Relaxed structures: Fm-3m CdF2(110) on Fddd Sc2Se3(001)

2 cells of CdF2(110) on 1 of Sc2Se3(001), with [1-12] along [110]; the film is strained by +1.1% and +0.8% in the plane and −0.9% along its normal. The learned potential PET-MAD placed the film on the substrate, for up to three pairs of terminations. DFT then relaxed up to 6 Å on each side of the interface, with the rest of the substrate held and the rest of the film rigid, and the same atoms of each slab alone.

The interface (20 Cd, 40 F, 16 Sc and 24 Se atoms), relaxed in r2SCAN+rVV10:
100
Lattice="6.6451 0 0 2.197 6.2713 0 0 0 53.76" pbc="T T F"
Se 2.344 1.654 6.672
Se 6.494 4.615 6.669
Sc 4.418 3.141 7.043
Sc 3.322 0.005 8.537
Sc 7.741 3.138 8.528
Se 5.552 1.521 8.677
Se 3.286 4.755 8.68
Se 2.226 1.606 10.487
Se 6.619 4.666 10.487
Sc 4.42 3.136 10.58
Sc 1.099 3.136 12.436
Se 5.53 1.603 12.459
Se 3.312 4.668 12.459
Sc 0 0 14.319
Se 2.2 1.583 14.346
Se 6.643 4.688 14.346
Sc 4.421 3.136 14.373
Se 5.566 1.554 16.233
Se 3.276 4.718 16.233
Sc 1.099 3.136 16.256
Sc 0 0 18.187
Se 2.178 1.582 18.21
Se 6.664 4.689 18.21
Sc 3.322 0 20.07
Se 5.544 1.552 20.097
Sc 1.099 3.136 20.124
Se 3.298 4.719 20.097
Sc 0 0 22.007
Se 2.213 1.532 21.983
Se 6.629 4.739 21.983
Se 5.505 1.544 23.925
Se 3.298 4.731 23.949
Sc 5.498 6.26 23.96
Sc 6.595 0.014 25.815
Sc 4.406 3.094 25.787
Se 2.229 1.529 25.891
Se 6.574 4.731 25.891
Se 3.334 4.717 27.617
Se 5.54 1.598 27.656
Sc 3.313 0 27.924
F 2.703 1.207 29.459
F 6.463 5.305 29.462
Cd 2.641 4.269 29.982
Cd 4.992 1.215 30.199
F 0.22 0.138 30.44
F 4.582 3.334 30.451
F 1.513 3.459 31.623
F 3.807 0.37 31.933
Cd 1.56 1.082 31.914
Cd 5.928 4.287 31.913
F 6.087 1.988 32.11
F 3.808 5.09 32.105
F 2.599 1.942 33.743
F 7.086 4.984 33.743
Cd 4.88 1.133 33.843
Cd 2.646 4.262 33.822
F 0.404 0.316 33.884
F 4.826 3.451 33.883
F 3.763 0.342 35.692
Cd 1.549 1.127 35.692
F 5.982 1.915 35.693
F 1.539 3.478 35.692
Cd 5.971 4.263 35.692
F 3.758 5.051 35.693
F 0.441 0.342 37.576
Cd 4.872 1.127 37.576
F 2.659 1.915 37.577
F 4.862 3.478 37.576
Cd 2.648 4.263 37.576
F 7.08 5.051 37.577
F 3.763 0.342 39.459
Cd 1.549 1.127 39.459
F 5.982 1.915 39.46
F 1.539 3.478 39.459
Cd 5.971 4.263 39.459
F 3.758 5.051 39.46
F 0.441 0.342 41.343
Cd 4.872 1.127 41.343
F 2.659 1.915 41.344
F 4.862 3.478 41.343
Cd 2.648 4.263 41.343
F 7.08 5.051 41.344
F 3.763 0.346 43.224
Cd 1.548 1.129 43.189
F 5.978 1.914 43.224
F 1.54 3.481 43.224
Cd 5.969 4.265 43.189
F 3.754 5.05 43.224
F 0.416 0.326 45.051
F 2.679 1.933 45.054
F 4.837 3.462 45.051
F 7.1 5.069 45.054
Cd 4.87 1.129 45.189
Cd 2.646 4.264 45.189
Cd 1.545 1.127 46.815
Cd 5.966 4.262 46.815
F 3.692 0.298 47.004
F 6.045 1.955 47.007
F 1.468 3.434 47.004
F 3.821 5.091 47.007

The strained slab of Fm-3m CdF2(110) alone (20 Cd and 40 F atoms), relaxed in r2SCAN+rVV10:
60
Lattice="6.6451 0 0 2.197 6.2713 0 0 0 30.24" pbc="T T F"
F 2.69 1.934 6.647
F 4.763 3.409 6.647
F 7.109 5.07 6.648
F 0.339 0.272 6.65
Cd 4.837 1.104 6.83
Cd 2.613 4.239 6.83
Cd 1.515 1.104 8.469
Cd 5.936 4.239 8.469
F 3.708 0.301 8.585
F 5.968 1.906 8.584
F 1.482 3.438 8.585
F 3.744 5.043 8.585
F 0.406 0.318 10.412
F 2.622 1.89 10.413
F 4.827 3.454 10.412
F 7.043 5.025 10.413
Cd 4.837 1.104 10.45
Cd 2.613 4.24 10.451
F 3.729 0.318 12.295
Cd 1.515 1.103 12.295
F 5.947 1.891 12.296
F 1.505 3.454 12.295
Cd 5.936 4.239 12.295
F 3.723 5.027 12.296
F 0.406 0.318 14.179
Cd 4.837 1.103 14.179
F 2.625 1.891 14.18
F 4.827 3.454 14.179
Cd 2.613 4.239 14.179
F 7.046 5.027 14.18
F 3.729 0.318 16.062
Cd 1.515 1.103 16.062
F 5.947 1.891 16.063
F 1.505 3.454 16.062
Cd 5.936 4.239 16.062
F 3.723 5.027 16.063
F 0.406 0.318 17.946
Cd 4.837 1.103 17.946
F 2.625 1.891 17.947
F 4.827 3.454 17.946
Cd 2.613 4.239 17.946
F 7.046 5.027 17.947
F 3.729 0.322 19.827
Cd 1.513 1.105 19.792
F 5.943 1.89 19.827
F 1.505 3.457 19.827
Cd 5.934 4.241 19.792
F 3.719 5.026 19.827
F 0.381 0.302 21.654
F 2.645 1.909 21.657
F 4.802 3.438 21.654
F 7.066 5.045 21.657
Cd 4.835 1.105 21.792
Cd 2.611 4.241 21.792
Cd 1.511 1.103 23.418
Cd 5.932 4.238 23.418
F 3.658 0.275 23.607
F 6.01 1.931 23.61
F 1.434 3.41 23.607
F 3.786 5.067 23.61
